Relaxed structures from a DFT study of Ag substituting for Al at the Σ3 (112)[1-10] symmetric tilt grain boundary in CsCl-type NiAl

They can include metastable forms and reference structures, such as a clean host or a free molecule. Learned potentials proposed many of the starting structures, and made any amorphous part.

A periodic cell (88 Al and 88 Ni atoms), relaxed in r2SCAN with the first 24 atoms held:
176
Lattice="8.0999 4.9602 0 -8.0999 4.9602 0 0 0 25.9508" pbc="T T T"
Al -1.013 0.835 0
Ni -5.063 3.319 0
Ni -1.013 3.319 0
Ni 3.037 3.319 0
Al -5.063 5.794 0
Al -1.012 5.795 0
Al 3.037 5.795 0
Ni -1.012 8.279 0
Al -3.038 2.48 1.306
Al 1.012 2.48 1.306
Ni -7.088 4.926 1.26
Ni -3.038 4.926 1.26
Ni 1.012 4.926 1.26
Ni 5.063 4.926 1.26
Al -3.037 7.44 1.306
Al 1.012 7.44 1.306
Al -3.038 2.48 24.645
Al 1.012 2.48 24.645
Al -3.037 7.44 24.645
Al 1.012 7.44 24.645
Ni -7.088 4.926 24.691
Ni -3.038 4.926 24.691
Ni 1.012 4.926 24.691
Ni 5.063 4.926 24.691
Ni -1.013 1.647 2.354
Al -5.063 4.137 2.384
Al -1.013 4.137 2.384
Al 3.037 4.138 2.383
Ni -5.063 6.607 2.353
Ni -1.013 6.607 2.354
Ni 3.037 6.607 2.354
Al -1.013 9.098 2.384
Al 1.012 0.829 3.561
Ni -3.038 3.326 3.582
Ni 1.012 3.326 3.582
Ni 5.062 3.327 3.582
Al -3.038 5.79 3.561
Al 1.012 5.79 3.561
Al 5.062 5.789 3.561
Ni 1.012 8.287 3.582
Al -1.013 2.489 4.726
Al 3.037 2.489 4.726
Ni -5.063 4.973 4.734
Ni -1.013 4.973 4.734
Ni 3.037 4.973 4.734
Ni 7.087 4.973 4.734
Al -1.013 7.449 4.726
Al 3.037 7.449 4.726
Ni 1.012 1.673 5.882
Al -3.038 4.145 5.91
Al 1.012 4.145 5.91
Al 5.062 4.145 5.91
Ni -3.038 6.633 5.882
Ni 1.012 6.634 5.882
Ni 5.062 6.633 5.882
Al 1.012 9.106 5.91
Al -1.013 0.824 7.064
Ni -5.063 3.296 7.093
Ni -1.013 3.296 7.093
Ni 3.037 3.296 7.093
Al -5.063 5.784 7.064
Al -1.013 5.784 7.064
Al 3.037 5.784 7.064
Ni -1.013 8.256 7.093
Al -3.038 2.481 8.249
Al 1.012 2.481 8.249
Ni -7.088 4.956 8.24
Ni -3.038 4.956 8.241
Ni 1.013 4.956 8.241
Ni 5.062 4.956 8.24
Al -3.038 7.441 8.249
Al 1.012 7.441 8.249
Ni -1.013 1.643 9.393
Al -5.063 4.139 9.414
Al -1.013 4.14 9.414
Al 3.037 4.139 9.414
Ni -5.063 6.602 9.393
Ni -1.013 6.603 9.394
Ni 3.037 6.602 9.393
Al -1.013 9.1 9.413
Al 1.012 0.832 10.591
Ni -3.038 3.322 10.621
Ni 1.012 3.322 10.621
Ni 5.063 3.322 10.622
Al -3.038 5.792 10.591
Al 1.012 5.792 10.591
Al 5.062 5.792 10.591
Ni 1.011 8.282 10.622
Al -1.013 2.489 11.669
Al 3.037 2.49 11.669
Ni -5.063 5.004 11.714
Ni -1.013 5.005 11.714
Ni 3.037 5.004 11.714
Ni 7.087 5.003 11.713
Al -1.013 7.45 11.67
Al 3.037 7.45 11.669
Ni 1.01 1.649 12.974
Al -3.038 4.134 12.975
Al 1.012 4.134 12.975
Al 5.062 4.134 12.975
Ni -3.04 6.61 12.973
Ni 1.01 6.61 12.973
Ni 5.06 6.61 12.974
Al 1.011 9.094 12.975
Ni -5.064 5 14.234
Ni -1.014 5 14.234
Ni 3.036 5 14.234
Ni 7.086 5 14.234
Al -1.014 2.486 14.281
Al 3.036 2.486 14.281
Al -1.014 7.446 14.281
Al 3.036 7.446 14.281
Ni -3.039 3.32 15.328
Ni 1.011 3.32 15.328
Ni 5.061 3.32 15.329
Ni 1.011 8.281 15.329
Al 1.011 0.83 15.358
Al -3.039 5.79 15.358
Al 1.011 5.79 15.358
Al 5.061 5.79 15.358
Al -5.064 4.138 16.535
Al -1.014 4.138 16.535
Al 3.036 4.138 16.535
Al -1.014 9.099 16.536
Ni -1.014 1.641 16.557
Ni -5.064 6.602 16.557
Ni -1.014 6.602 16.557
Ni 3.036 6.602 16.557
Al -3.039 2.479 17.7
Al 1.011 2.479 17.7
Ni -7.088 4.955 17.709
Ni -3.038 4.955 17.709
Ni 1.012 4.955 17.709
Ni 5.062 4.955 17.709
Al -3.039 7.439 17.701
Al 1.011 7.439 17.701
Al -1.013 0.823 18.886
Ni -5.063 3.295 18.857
Ni -1.013 3.295 18.857
Ni 3.037 3.295 18.857
Al -5.063 5.783 18.886
Al -1.013 5.783 18.886
Al 3.037 5.783 18.886
Ni -1.013 8.255 18.857
Al -3.038 4.144 20.04
Al 1.012 4.144 20.04
Al 5.062 4.144 20.04
Al 1.012 9.104 20.04
Ni 1.011 1.672 20.068
Ni -3.039 6.632 20.068
Ni 1.011 6.632 20.068
Ni 5.061 6.632 20.068
Al -1.013 2.487 21.225
Al 3.037 2.487 21.225
Ni -5.064 4.972 21.215
Ni -1.014 4.972 21.215
Ni 3.036 4.972 21.215
Ni 7.086 4.972 21.215
Al -1.013 7.447 21.225
Al 3.037 7.447 21.225
Al 1.012 0.828 22.39
Ni -3.038 3.325 22.368
Ni 1.012 3.325 22.369
Ni 5.062 3.325 22.369
Al -3.038 5.788 22.39
Al 1.012 5.788 22.39
Al 5.062 5.788 22.39
Ni 1.012 8.285 22.368
Ni -1.013 1.647 23.597
Al -5.063 4.137 23.567
Al -1.013 4.137 23.567
Al 3.037 4.137 23.567
Ni -5.063 6.607 23.597
Ni -1.013 6.607 23.597
Ni 3.037 6.607 23.597
Al -1.013 9.097 23.566

A slab (1 Ag, 87 Al and 88 Ni atoms), relaxed in r2SCAN with the first 24 atoms held:
176
Lattice="8.0999 4.9602 0 -8.0999 4.9602 0 0 0 37.57" pbc="T T F"
Al -3.037 2.486 18.064
Al 1.013 2.486 18.064
Ni -7.087 4.933 18.107
Ni -3.037 4.933 18.107
Ni 1.013 4.933 18.107
Ni 5.063 4.933 18.107
Al -3.037 7.446 18.064
Al 1.013 7.446 18.064
Al -1.012 0.849 19.371
Ni -5.062 3.335 19.375
Ni -1.012 3.335 19.375
Ni 3.038 3.335 19.375
Al -5.062 5.809 19.371
Al -1.012 5.809 19.371
Al 3.038 5.809 19.371
Ni -1.012 8.295 19.375
Ni -7.087 4.955 20.629
Ni -3.037 4.955 20.629
Ni 1.013 4.955 20.629
Ni 5.063 4.955 20.629
Al -3.037 2.508 20.678
Al 1.013 2.507 20.678
Al -3.037 7.468 20.678
Al 1.013 7.468 20.678
Al -3.039 4.103 6.503
Al 1.011 4.103 6.503
Al 5.061 4.103 6.503
Al 1.011 9.063 6.503
Ni 1.011 1.574 6.651
Ni -3.039 6.534 6.651
Ni 1.011 6.534 6.651
Ni 5.061 6.534 6.651
Al -1.013 2.48 7.501
Al 3.036 2.48 7.501
Al -1.013 7.44 7.501
Al 3.036 7.44 7.501
Ni -5.064 4.982 7.604
Ni -1.014 4.982 7.604
Ni 3.036 4.982 7.604
Ni 7.086 4.982 7.604
Al 1.012 0.807 8.839
Ni -3.038 3.287 8.805
Ni 1.012 3.287 8.805
Ni 5.062 3.287 8.805
Al -3.038 5.767 8.839
Al 1.012 5.767 8.839
Al 5.062 5.767 8.839
Ni 1.012 8.247 8.805
Ni -1.012 1.683 9.946
Al -5.063 4.146 9.935
Al -1.013 4.146 9.935
Al 3.037 4.146 9.935
Ni -5.062 6.643 9.946
Ni -1.013 6.643 9.946
Ni 3.038 6.643 9.946
Al -1.013 9.106 9.935
Al -3.038 2.472 11.135
Al 1.012 2.472 11.135
Ni -7.087 4.943 11.144
Ni -3.037 4.943 11.144
Ni 1.013 4.943 11.144
Ni 5.063 4.943 11.144
Al -3.038 7.432 11.135
Al 1.013 7.432 11.135
Al -1.012 0.829 12.292
Ni -5.062 3.303 12.279
Ni -1.012 3.303 12.279
Ni 3.038 3.303 12.279
Al -5.062 5.79 12.292
Al -1.012 5.79 12.292
Al 3.038 5.79 12.292
Ni -1.012 8.263 12.279
Ni 1.013 1.665 13.48
Al -3.037 4.14 13.465
Al 1.013 4.14 13.465
Al 5.063 4.14 13.465
Ni -3.037 6.625 13.48
Ni 1.013 6.625 13.48
Ni 5.063 6.625 13.48
Al 1.013 9.1 13.465
Al -1.012 2.484 14.644
Al 3.038 2.484 14.644
Ni -5.062 4.968 14.628
Ni -1.012 4.968 14.628
Ni 3.038 4.968 14.628
Ni 7.088 4.968 14.628
Al -1.012 7.444 14.644
Al 3.038 7.444 14.644
Al 1.013 0.831 15.806
Ni -3.037 3.327 15.788
Ni 1.013 3.327 15.788
Ni 5.063 3.327 15.789
Al -3.037 5.791 15.806
Al 1.013 5.791 15.806
Al 5.063 5.791 15.806
Ni 1.014 8.287 15.789
Ni -1.012 1.651 17.018
Al -5.062 4.141 16.985
Al -1.012 4.141 16.985
Al 3.038 4.141 16.985
Ni -5.062 6.611 17.018
Ni -1.012 6.611 17.018
Ni 3.038 6.611 17.018
Al -1.012 9.101 16.985
Ni -1.012 1.671 21.72
Ni -5.061 6.628 21.723
Ni -1.012 6.63 21.722
Ni 3.038 6.628 21.723
Al -5.062 4.159 21.757
Al -1.012 4.161 21.758
Al 3.038 4.159 21.757
Al -1.012 9.12 21.756
Al 1.013 0.849 22.932
Al -3.035 5.81 22.934
Al 1.012 5.809 22.934
Al 5.063 5.809 22.932
Ni -3.037 3.347 22.956
Ni 1.014 3.347 22.956
Ni 5.066 3.346 22.957
Ni 1.011 8.306 22.957
Al -1.012 2.499 24.086
Al 3.04 2.501 24.089
Ni -5.063 4.987 24.106
Ni -1.012 4.985 24.114
Ni 3.039 4.987 24.106
Ni 7.088 4.986 24.103
Al -1.012 7.461 24.095
Al 3.036 7.461 24.089
Ni 1.014 1.685 25.267
Al -3.037 4.167 25.288
Al 1.013 4.167 25.288
Al 5.065 4.165 25.288
Ni -3.035 6.647 25.273
Ni 1.011 6.646 25.273
Ni 5.062 6.646 25.266
Al 1.011 9.125 25.288
Al -1.012 0.842 26.428
Ni -5.061 3.314 26.427
Ni -1.012 3.305 26.424
Ni 3.037 3.315 26.427
Al -5.064 5.807 26.432
Al -1.012 5.808 26.446
Al 3.04 5.807 26.433
Ni -1.012 8.267 26.449
Al -3.042 2.516 27.627
Al 1.017 2.516 27.627
Ni -7.091 5.014 27.63
Ni -3.041 5.019 27.634
Ni 1.016 5.019 27.634
Ni 5.067 5.013 27.631
Al -3.038 7.476 27.633
Al 1.014 7.476 27.633
Ni -1.013 1.67 28.737
Al -5.062 4.14 28.733
Al -1.013 4.135 28.709
Al 3.037 4.141 28.733
Ni -5.06 6.619 28.762
Ni -1.013 6.615 28.775
Ni 3.033 6.619 28.762
Al -1.013 9.098 28.752
Ni 5.026 3.374 29.931
Ni 1.047 8.334 29.932
Ni -3.04 3.344 29.959
Ni 1.014 3.344 29.959
Al 1.029 0.855 30.064
Al -3.016 5.818 30.074
Al 0.99 5.818 30.075
Al 5.046 5.814 30.064
Ni -1.013 4.773 30.9
Ni -5.044 4.919 30.924
Ni 3.018 4.919 30.923
Ni 7.088 4.985 30.913
Al -1.013 2.434 31.059
Al 3.048 2.487 31.065
Al 3.027 7.447 31.065
Ag -1.014 7.387 31.291

A slab (1 Ag, 87 Al and 88 Ni atoms), relaxed in r2SCAN with the first 24 atoms held:
176
Lattice="8.0999 4.9602 0 -8.0999 4.9602 0 0 0 37.57" pbc="T T F"
Al -3.037 2.486 18.064
Al 1.013 2.486 18.064
Ni -7.087 4.933 18.107
Ni -3.037 4.933 18.107
Ni 1.013 4.933 18.107
Ni 5.063 4.933 18.107
Al -3.037 7.446 18.064
Al 1.013 7.446 18.064
Al -1.012 0.849 19.371
Ni -5.062 3.335 19.375
Ni -1.012 3.335 19.375
Ni 3.038 3.335 19.375
Al -5.062 5.809 19.371
Al -1.012 5.809 19.371
Al 3.038 5.809 19.371
Ni -1.012 8.295 19.375
Ni -7.087 4.955 20.629
Ni -3.037 4.955 20.629
Ni 1.013 4.955 20.629
Ni 5.063 4.955 20.629
Al -3.037 2.508 20.678
Al 1.013 2.507 20.678
Al -3.037 7.468 20.678
Al 1.013 7.468 20.678
Al -3.052 4.081 6.528
Al 0.992 4.06 6.487
Al 5.081 4.06 6.487
Al 1.025 9.041 6.529
Ni 1.002 1.557 6.646
Ni 0.864 6.44 6.599
Ni 5.209 6.441 6.599
Ni -3.027 6.519 6.645
Ag 3.036 7.479 7.292
Al -0.99 2.463 7.54
Al 3.037 2.49 7.483
Al -1.036 7.423 7.541
Ni 3.036 4.904 7.587
Ni -1.031 4.951 7.611
Ni 7.104 4.952 7.612
Ni -5.062 5.083 7.589
Al 1.011 0.806 8.846
Ni -2.984 3.282 8.827
Ni 1.012 3.286 8.816
Ni 5.061 3.285 8.816
Al -3.036 5.766 8.846
Al 1.022 5.772 8.811
Al 5.051 5.771 8.811
Ni 0.957 8.242 8.828
Al -5.063 4.139 9.901
Al -1.006 4.143 9.948
Al 3.037 4.148 9.931
Ni -5.063 6.642 9.94
Ni 3.038 6.64 9.946
Al -1.02 9.103 9.948
Ni -1.013 1.674 9.96
Ni -1.012 6.634 9.961
Al -3.039 2.475 11.138
Al 1.014 2.475 11.14
Ni -7.084 4.946 11.143
Ni -3.039 4.947 11.144
Ni 1.015 4.953 11.133
Ni 5.061 4.953 11.134
Al -3.039 7.436 11.14
Al 1.014 7.435 11.138
Al -1.012 0.827 12.298
Ni -5.062 3.314 12.271
Ni -1.011 3.3 12.291
Ni 3.038 3.309 12.278
Al -5.062 5.793 12.287
Al -1.012 5.787 12.298
Al 3.038 5.798 12.281
Ni -1.013 8.261 12.29
Ni 1.014 1.666 13.482
Al -3.038 4.14 13.465
Al 1.014 4.142 13.462
Al 5.062 4.141 13.462
Ni -3.038 6.625 13.482
Ni 1.015 6.623 13.48
Ni 5.061 6.623 13.48
Al 1.014 9.1 13.465
Al -1.012 2.482 14.648
Al 3.038 2.486 14.644
Ni -5.062 4.971 14.626
Ni -1.011 4.965 14.63
Ni 3.038 4.972 14.623
Ni 7.088 4.966 14.63
Al -1.011 7.442 14.647
Al 3.038 7.447 14.64
Al 1.013 0.831 15.807
Ni -3.037 3.327 15.788
Ni 1.015 3.328 15.788
Ni 5.063 3.328 15.788
Al -3.037 5.791 15.807
Al 1.014 5.791 15.806
Al 5.062 5.79 15.806
Ni 1.015 8.287 15.788
Ni -1.012 1.649 17.019
Al -5.062 4.142 16.984
Al -1.012 4.14 16.985
Al 3.038 4.142 16.984
Ni -5.062 6.612 17.017
Ni -1.012 6.609 17.018
Ni 3.038 6.612 17.016
Al -1.012 9.1 16.985
Ni -1.012 1.669 21.723
Ni -5.062 6.629 21.723
Ni -1.012 6.629 21.723
Ni 3.038 6.629 21.723
Al -5.062 4.16 21.757
Al -1.012 4.16 21.757
Al 3.038 4.16 21.757
Al -1.012 9.12 21.757
Al 1.013 0.85 22.933
Al -3.037 5.81 22.933
Al 1.013 5.81 22.933
Al 5.063 5.81 22.933
Ni -3.036 3.347 22.957
Ni 1.013 3.347 22.957
Ni 5.064 3.347 22.957
Ni 1.013 8.307 22.957
Al -1.012 2.504 24.09
Al 3.038 2.504 24.09
Ni -5.061 4.99 24.106
Ni -1.011 4.99 24.106
Ni 3.039 4.99 24.106
Ni 7.088 4.99 24.106
Al -1.012 7.464 24.09
Al 3.038 7.464 24.09
Ni 1.013 1.689 25.272
Al -3.037 4.169 25.287
Al 1.013 4.169 25.287
Al 5.063 4.169 25.287
Ni -3.037 6.649 25.272
Ni 1.013 6.649 25.272
Ni 5.063 6.649 25.272
Al 1.013 9.129 25.287
Al -1.012 0.849 26.434
Ni -5.062 3.314 26.431
Ni -1.012 3.314 26.431
Ni 3.038 3.314 26.431
Al -5.062 5.809 26.434
Al -1.012 5.809 26.434
Al 3.038 5.809 26.434
Ni -1.012 8.274 26.431
Al -3.037 2.522 27.633
Al 1.013 2.522 27.633
Ni -7.087 5.019 27.626
Ni -3.037 5.019 27.626
Ni 1.013 5.019 27.626
Ni 5.063 5.019 27.626
Al -3.037 7.482 27.633
Al 1.013 7.482 27.633
Al -5.062 4.145 28.73
Al -1.012 4.145 28.73
Al 3.038 4.145 28.73
Al -1.012 9.105 28.73
Ni -1.012 1.666 28.763
Ni -5.062 6.626 28.763
Ni -1.012 6.626 28.763
Ni 3.038 6.626 28.763
Ni -3.038 3.36 29.966
Ni 1.012 3.36 29.966
Ni 5.062 3.36 29.966
Ni 1.012 8.32 29.966
Al 1.012 0.858 30.068
Al -3.038 5.818 30.068
Al 1.012 5.818 30.068
Al 5.062 5.818 30.068
Ni -5.063 4.915 30.917
Ni -1.013 4.915 30.917
Ni 3.037 4.915 30.917
Ni 7.087 4.915 30.917
Al -1.013 2.483 31.066
Al 3.037 2.483 31.066
Al -1.013 7.444 31.066
Al 3.037 7.444 31.066

A slab (1 Ag, 87 Al and 88 Ni atoms), relaxed in r2SCAN with the first 24 atoms held:
176
Lattice="8.0999 4.9602 0 -8.0999 4.9602 0 0 0 37.57" pbc="T T F"
Al -3.037 2.486 18.064
Al 1.013 2.486 18.064
Ni -7.087 4.933 18.107
Ni -3.037 4.933 18.107
Ni 1.013 4.933 18.107
Ni 5.063 4.933 18.107
Al -3.037 7.446 18.064
Al 1.013 7.446 18.064
Al -1.012 0.849 19.371
Ni -5.062 3.335 19.375
Ni -1.012 3.335 19.375
Ni 3.038 3.335 19.375
Al -5.062 5.809 19.371
Al -1.012 5.809 19.371
Al 3.038 5.809 19.371
Ni -1.012 8.295 19.375
Ni -7.087 4.955 20.629
Ni -3.037 4.955 20.629
Ni 1.013 4.955 20.629
Ni 5.063 4.955 20.629
Al -3.037 2.508 20.678
Al 1.013 2.507 20.678
Al -3.037 7.468 20.678
Al 1.013 7.468 20.678
Ag -1.012 7.769 5.204
Al 5.047 4.092 6.426
Al 1.027 9.052 6.427
Al -3.047 4.103 6.487
Al 1.021 4.103 6.487
Ni 1.02 1.573 6.643
Ni -2.989 6.534 6.607
Ni 0.963 6.534 6.606
Ni 5.054 6.533 6.642
Al -1.013 2.461 7.498
Al 3.057 2.472 7.483
Al 3.018 7.432 7.484
Ni -1.013 4.94 7.625
Ni -5.062 4.98 7.595
Ni 3.035 4.98 7.594
Ni 7.086 4.967 7.617
Al -1.012 7.401 7.7
Al 1.01 0.805 8.823
Ni -3.037 3.286 8.795
Ni 1.013 3.286 8.794
Ni 5.052 3.307 8.794
Al -3.04 5.77 8.825
Al 1.016 5.77 8.825
Al 5.065 5.766 8.823
Ni 1.023 8.268 8.795
Al -5.054 4.149 9.929
Al -1.012 4.129 9.94
Al 3.03 4.15 9.929
Ni -5.066 6.646 9.935
Ni 3.043 6.646 9.935
Al -1.012 9.099 9.949
Ni -1.012 1.675 9.957
Ni -1.011 6.602 10.016
Al -3.038 2.469 11.129
Al 1.014 2.469 11.129
Ni -7.084 4.937 11.129
Ni -3.032 4.943 11.14
Ni 1.01 4.943 11.139
Ni 5.06 4.937 11.129
Al -3.043 7.431 11.131
Al 1.02 7.431 11.131
Al -1.011 0.817 12.293
Ni -5.055 3.304 12.274
Ni -1.012 3.286 12.279
Ni 3.032 3.304 12.274
Al -5.061 5.788 12.286
Al -1.011 5.773 12.318
Al 3.038 5.788 12.287
Ni -1.012 8.249 12.289
Ni 1.014 1.66 13.474
Al -3.036 4.136 13.465
Al 1.013 4.137 13.465
Al 5.061 4.138 13.46
Ni -3.04 6.624 13.482
Ni 1.017 6.624 13.482
Ni 5.063 6.62 13.474
Al 1.016 9.098 13.46
Al -1.011 2.478 14.644
Al 3.036 2.485 14.642
Ni -5.061 4.97 14.626
Ni -1.011 4.96 14.638
Ni 3.039 4.97 14.625
Ni 7.089 4.961 14.627
Al -1.011 7.439 14.649
Al 3.041 7.445 14.642
Al 1.013 0.83 15.804
Ni -3.036 3.326 15.79
Ni 1.013 3.327 15.79
Ni 5.062 3.326 15.787
Al -3.038 5.79 15.807
Al 1.014 5.79 15.807
Al 5.064 5.79 15.804
Ni 1.016 8.286 15.787
Ni -1.012 1.649 17.018
Al -5.061 4.142 16.984
Al -1.012 4.139 16.988
Al 3.038 4.142 16.984
Ni -5.063 6.612 17.016
Ni -1.012 6.61 17.02
Ni 3.039 6.612 17.016
Al -1.012 9.1 16.984
Ni -1.012 1.672 21.72
Ni -5.06 6.627 21.722
Ni -1.012 6.631 21.723
Ni 3.037 6.627 21.722
Al -5.062 4.158 21.756
Al -1.012 4.163 21.762
Al 3.038 4.158 21.756
Al -1.012 9.12 21.755
Al 1.013 0.849 22.931
Al -3.034 5.81 22.936
Al 1.01 5.81 22.936
Al 5.063 5.81 22.931
Ni -3.039 3.347 22.957
Ni 1.015 3.347 22.957
Ni 5.066 3.346 22.956
Ni 1.01 8.306 22.957
Al -1.012 2.501 24.086
Al 3.043 2.499 24.089
Ni -5.063 4.985 24.103
Ni -1.012 4.989 24.125
Ni 3.039 4.985 24.103
Ni 7.088 4.987 24.102
Al -1.012 7.461 24.097
Al 3.034 7.459 24.089
Ni 1.014 1.686 25.263
Al -3.04 4.167 25.288
Al 1.015 4.167 25.288
Al 5.065 4.164 25.285
Ni -3.031 6.644 25.279
Ni 1.006 6.644 25.278
Ni 5.062 6.647 25.264
Al 1.011 9.124 25.286
Al -1.013 0.849 26.425
Ni -5.067 3.31 26.43
Ni -1.012 3.32 26.42
Ni 3.043 3.31 26.43
Al -5.066 5.804 26.427
Al 3.041 5.804 26.428
Ni -1.012 8.276 26.447
Al -1.013 5.821 26.474
Al -3.038 2.514 27.626
Al 1.012 2.514 27.626
Ni -7.097 5.013 27.62
Ni -3.048 5.013 27.625
Ni 1.022 5.013 27.625
Ni 5.072 5.013 27.619
Al -3.03 7.469 27.638
Al 1.004 7.469 27.638
Ni -1.014 1.666 28.738
Al -5.071 4.135 28.732
Al -1.013 4.145 28.709
Al 3.045 4.135 28.731
Ni -5.07 6.611 28.749
Ni 3.043 6.612 28.75
Al -1.013 9.087 28.755
Ni -1.014 6.652 28.882
Ni 5.042 3.357 29.914
Ni 1.03 8.318 29.915
Ni -3.041 3.343 29.954
Ni 1.014 3.343 29.954
Al 1.027 0.846 30.067
Al -3.008 5.833 30.062
Al 0.981 5.833 30.063
Al 5.047 5.805 30.067
Ni -1.014 4.775 30.884
Ni -5.039 4.916 30.913
Ni 3.012 4.917 30.912
Ni 7.088 4.946 30.909
Al -1.013 2.424 31.057
Al 3.051 2.487 31.056
Al 3.022 7.447 31.056

A slab (88 Al and 88 Ni atoms), relaxed in r2SCAN with the first 24 atoms held:
176
Lattice="8.0999 4.9602 0 -8.0999 4.9602 0 0 0 37.57" pbc="T T F"
Al -3.037 2.486 18.064
Al 1.013 2.486 18.064
Ni -7.087 4.933 18.107
Ni -3.037 4.933 18.107
Ni 1.013 4.933 18.107
Ni 5.063 4.933 18.107
Al -3.037 7.446 18.064
Al 1.013 7.446 18.064
Al -1.012 0.849 19.371
Ni -5.062 3.335 19.375
Ni -1.012 3.335 19.375
Ni 3.038 3.335 19.375
Al -5.062 5.809 19.371
Al -1.012 5.809 19.371
Al 3.038 5.809 19.371
Ni -1.012 8.295 19.375
Ni -7.087 4.955 20.629
Ni -3.037 4.955 20.629
Ni 1.013 4.955 20.629
Ni 5.063 4.955 20.629
Al -3.037 2.508 20.678
Al 1.013 2.507 20.678
Al -3.037 7.468 20.678
Al 1.013 7.468 20.678
Al -3.044 4.098 6.502
Al 1.006 4.098 6.502
Al 5.056 4.098 6.502
Al 1.006 9.058 6.502
Ni 1.006 1.569 6.65
Ni -3.044 6.529 6.65
Ni 1.006 6.529 6.65
Ni 5.056 6.529 6.65
Al -1.018 2.475 7.5
Al 3.032 2.475 7.5
Al -1.018 7.435 7.5
Al 3.032 7.435 7.5
Ni -5.069 4.977 7.603
Ni -1.019 4.977 7.603
Ni 3.031 4.977 7.603
Ni 7.081 4.977 7.603
Al 1.008 0.802 8.839
Ni -3.042 3.282 8.804
Ni 1.008 3.282 8.804
Ni 5.058 3.283 8.804
Al -3.042 5.763 8.839
Al 1.008 5.763 8.839
Al 5.058 5.763 8.839
Ni 1.008 8.243 8.804
Ni -1.016 1.678 9.945
Al -5.067 4.142 9.934
Al -1.017 4.142 9.934
Al 3.033 4.142 9.934
Ni -5.066 6.638 9.945
Ni -1.017 6.638 9.945
Ni 3.034 6.638 9.945
Al -1.017 9.102 9.934
Al -3.041 2.468 11.134
Al 1.009 2.468 11.134
Ni -7.091 4.939 11.143
Ni -3.041 4.939 11.143
Ni 1.009 4.939 11.143
Ni 5.059 4.939 11.143
Al -3.041 7.428 11.134
Al 1.009 7.428 11.134
Al -1.015 0.826 12.291
Ni -5.065 3.299 12.278
Ni -1.015 3.299 12.278
Ni 3.035 3.299 12.278
Al -5.065 5.786 12.291
Al -1.015 5.786 12.291
Al 3.035 5.786 12.291
Ni -1.015 8.259 12.278
Ni 1.01 1.662 13.48
Al -3.039 4.137 13.465
Al 1.01 4.137 13.465
Al 5.06 4.137 13.465
Ni -3.04 6.622 13.48
Ni 1.01 6.622 13.48
Ni 5.06 6.622 13.48
Al 1.01 9.097 13.465
Al -1.014 2.482 14.644
Al 3.036 2.482 14.644
Ni -5.064 4.966 14.627
Ni -1.014 4.966 14.627
Ni 3.036 4.966 14.627
Ni 7.086 4.966 14.627
Al -1.014 7.442 14.644
Al 3.036 7.442 14.644
Al 1.012 0.829 15.806
Ni -3.038 3.325 15.788
Ni 1.012 3.325 15.788
Ni 5.062 3.325 15.788
Al -3.038 5.789 15.806
Al 1.012 5.789 15.806
Al 5.061 5.789 15.806
Ni 1.012 8.285 15.788
Ni -1.013 1.65 17.018
Al -5.063 4.14 16.985
Al -1.013 4.14 16.985
Al 3.037 4.14 16.985
Ni -5.063 6.61 17.018
Ni -1.013 6.61 17.018
Ni 3.037 6.61 17.018
Al -1.013 9.1 16.985
Ni -1.012 1.667 21.723
Ni -5.062 6.627 21.723
Ni -1.012 6.627 21.723
Ni 3.038 6.627 21.723
Al -5.062 4.158 21.757
Al -1.012 4.158 21.757
Al 3.038 4.158 21.757
Al -1.012 9.118 21.757
Al 1.014 0.846 22.933
Al -3.036 5.806 22.933
Al 1.013 5.806 22.933
Al 5.063 5.806 22.933
Ni -3.036 3.343 22.957
Ni 1.014 3.343 22.957
Ni 5.064 3.343 22.957
Ni 1.014 8.303 22.957
Al -1.011 2.499 24.09
Al 3.038 2.498 24.09
Ni -5.061 4.985 24.106
Ni -1.011 4.985 24.107
Ni 3.039 4.985 24.106
Ni 7.089 4.985 24.107
Al -1.011 7.459 24.09
Al 3.039 7.458 24.09
Ni 1.014 1.682 25.273
Al -3.036 4.162 25.287
Al 1.014 4.162 25.287
Al 5.064 4.162 25.287
Ni -3.037 6.643 25.272
Ni 1.014 6.643 25.272
Ni 5.064 6.642 25.273
Al 1.014 9.123 25.287
Al -1.012 0.841 26.435
Ni -5.061 3.306 26.431
Ni -1.011 3.306 26.432
Ni 3.038 3.306 26.431
Al -5.061 5.801 26.434
Al -1.011 5.801 26.434
Al 3.038 5.801 26.434
Ni -1.011 8.267 26.431
Al -3.037 2.513 27.634
Al 1.013 2.513 27.634
Ni -7.086 5.01 27.627
Ni -3.036 5.011 27.627
Ni 1.014 5.011 27.627
Ni 5.064 5.01 27.627
Al -3.037 7.473 27.634
Al 1.013 7.473 27.634
Al -5.061 4.137 28.73
Al -1.012 4.136 28.731
Al 3.038 4.137 28.73
Al -1.012 9.097 28.731
Ni -1.012 1.658 28.765
Ni -5.062 6.617 28.764
Ni -1.012 6.617 28.762
Ni 3.039 6.617 28.764
Ni -3.038 3.35 29.967
Ni 1.012 3.35 29.967
Ni 5.061 3.35 29.965
Ni 1.013 8.31 29.965
Al 1.012 0.849 30.068
Al -3.037 5.809 30.069
Al 1.013 5.809 30.069
Al 5.064 5.809 30.068
Ni -5.062 4.905 30.918
Ni -1.012 4.905 30.919
Ni 3.038 4.905 30.918
Ni 7.088 4.905 30.92
Al -1.013 2.474 31.067
Al 3.037 2.474 31.067
Al -1.012 7.434 31.065
Al 3.038 7.434 31.067
